Relaxed crystal structures

Si7C3O2N4 (Cmc21), relaxed in r2SCAN:
{"group": "Cmc2_1", "cell": {"a": 26.82, "b": 5.29, "c": 4.896}, "sites": [["Si", "4a", 0, 0.6774, 0], ["C", "4a", 0, 0.6583, 0.3832], ["Si", "8b", 0.0557, 0.1562, 0.0202], ["N", "8b", 0.0503, 0.1433, 0.3743], ["O", "8b", 0.1102, 0.2675, 0.9323], ["Si", "8b", 0.1655, 0.1578, 0.0101], ["N", "8b", 0.173, 0.1387, 0.3613], ["Si", "8b", 0.2212, 0.6754, -0.0077], ["C", "8b", 0.2189, 0.6592, 0.3734]]}

BaSi5PN9 (Cm), relaxed in r2SCAN:
{"group": "Im", "cell": {"a": 9.799, "b": 8.023, "c": 4.785, "beta": 89.79}, "sites": [["Ba", "2a", 0, 0, 0.92], ["Si", "4b", 0.3442, 0.1971, 0.8942], ["Si", "4b", 0.6572, 0.1971, 0.9018], ["P", "2a", 0.346, 0, 0.3827], ["Si", "2a", 0.6559, 0, 0.3913], ["N", "2a", 0.496, 0, 0.2887], ["N", "4b", 0.0005, 0.2219, 0.3691], ["N", "2a", 0.3149, 0, 0.724], ["N", "2a", 0.6873, 0, 0.7445], ["N", "4b", 0.2751, 0.1674, 0.2356], ["N", "4b", 0.7245, 0.1766, 0.2371]]}

BaSi5BO2N7 (P1), relaxed in r2SCAN:
{"group": "P1", "cell": {"a": 4.78, "b": 6.622, "c": 6.652, "alpha": 74.57, "beta": 68.87, "gamma": 68.13}, "sites": [["Ba", "1a", 0.92, 0, 0], ["B", "1a", 0.5477, 0.5113, 0.1467], ["Si", "1a", 0.545, 0.1417, 0.5296], ["Si", "1a", 0.2299, 0.8354, 0.4671], ["Si", "1a", 0.2174, 0.4577, 0.8722], ["Si", "1a", 0.037, 0.336, 0.3348], ["Si", "1a", 0.7082, 0.6509, 0.6814], ["O", "1a", 0.7864, 0.4741, 0.5269], ["O", "1a", 0.3662, 0.7282, 0.2431], ["N", "1a", 0.3689, 0.2127, 0.7813], ["N", "1a", 0.4177, 0.3148, 0.3052], ["N", "1a", 0.0421, 0.6794, 0.6934], ["N", "1a", 0.9102, 0.4566, 0.1102], ["N", "1a", 0.9571, 0.087, 0.4289], ["N", "1a", 0.5041, 0.8862, 0.5429], ["N", "1a", 0.4816, 0.5509, 0.9246]]}

RaSi5PN9 (Cm), relaxed in r2SCAN:
{"group": "Im", "cell": {"a": 9.818, "b": 8.042, "c": 4.803, "beta": 89.82}, "sites": [["Ra", "2a", 0, 0, 0.908], ["Si", "4b", 0.3438, 0.1963, 0.8911], ["Si", "4b", 0.6575, 0.1964, 0.8987], ["P", "2a", 0.3458, 0, 0.3802], ["Si", "2a", 0.6559, 0, 0.3886], ["N", "2a", 0.4958, 0, 0.2897], ["N", "4b", 0.0005, 0.2254, 0.3682], ["N", "2a", 0.314, 0, 0.7205], ["N", "2a", 0.6878, 0, 0.7409], ["N", "4b", 0.2748, 0.1672, 0.2326], ["N", "4b", 0.7248, 0.1763, 0.234]]}

RaSi5PN9 (Cc), relaxed in r2SCAN:
{"group": "Cc", "cell": {"a": 9.37, "b": 9.819, "c": 9.613, "beta": 120.9}, "sites": [["Ra", "4a", 0, -0.0004, 0.454], ["Si", "4a", 0.1986, 0.3441, 0.547], ["Si", "4a", 0.8012, 0.3412, 0.3466], ["Si", "4a", 0.1945, 0.6581, 0.5439], ["Si", "4a", 0.806, 0.6551, 0.3518], ["P", "4a", 0.0016, 0.3443, 0.1926], ["Si", "4a", -0.0014, 0.6548, 0.1918], ["N", "4a", 0.0001, 0.494, 0.1457], ["N", "4a", 0.2256, -0.0006, 0.2969], ["N", "4a", 0.7745, -0.0013, 0.0713], ["N", "4a", 0.0018, 0.312, 0.3624], ["N", "4a", -0.0015, 0.6868, 0.3679], ["N", "4a", 0.1706, 0.2744, 0.2049], ["N", "4a", 0.8333, 0.2738, 0.0347], ["N", "4a", 0.1728, 0.7247, 0.1994], ["N", "4a", 0.8237, 0.7242, 0.0265]]}

RaSi5PN9 (Pmn21), relaxed in r2SCAN:
{"group": "Pmn2_1", "cell": {"a": 8.031, "b": 4.82, "c": 9.857}, "sites": [["Ra", "2a", 0, 0.7496, 0], ["Si", "4b", 0.1948, 0.7742, 0.3402], ["Si", "4b", 0.3053, 0.2808, 0.1587], ["P", "2a", 0, 0.2745, 0.3419], ["Si", "2a", 0, 0.2166, 0.6578], ["N", "2a", 0, 0.6097, 0.3003], ["N", "2a", 0, 0.8693, 0.7004], ["N", "4b", 0.1672, 0.1187, 0.2749], ["N", "4b", 0.3236, 0.6207, 0.221], ["N", "2a", 0, 0.2359, 0.494], ["N", "4b", 0.2351, 0.2499, -0.0008]]}
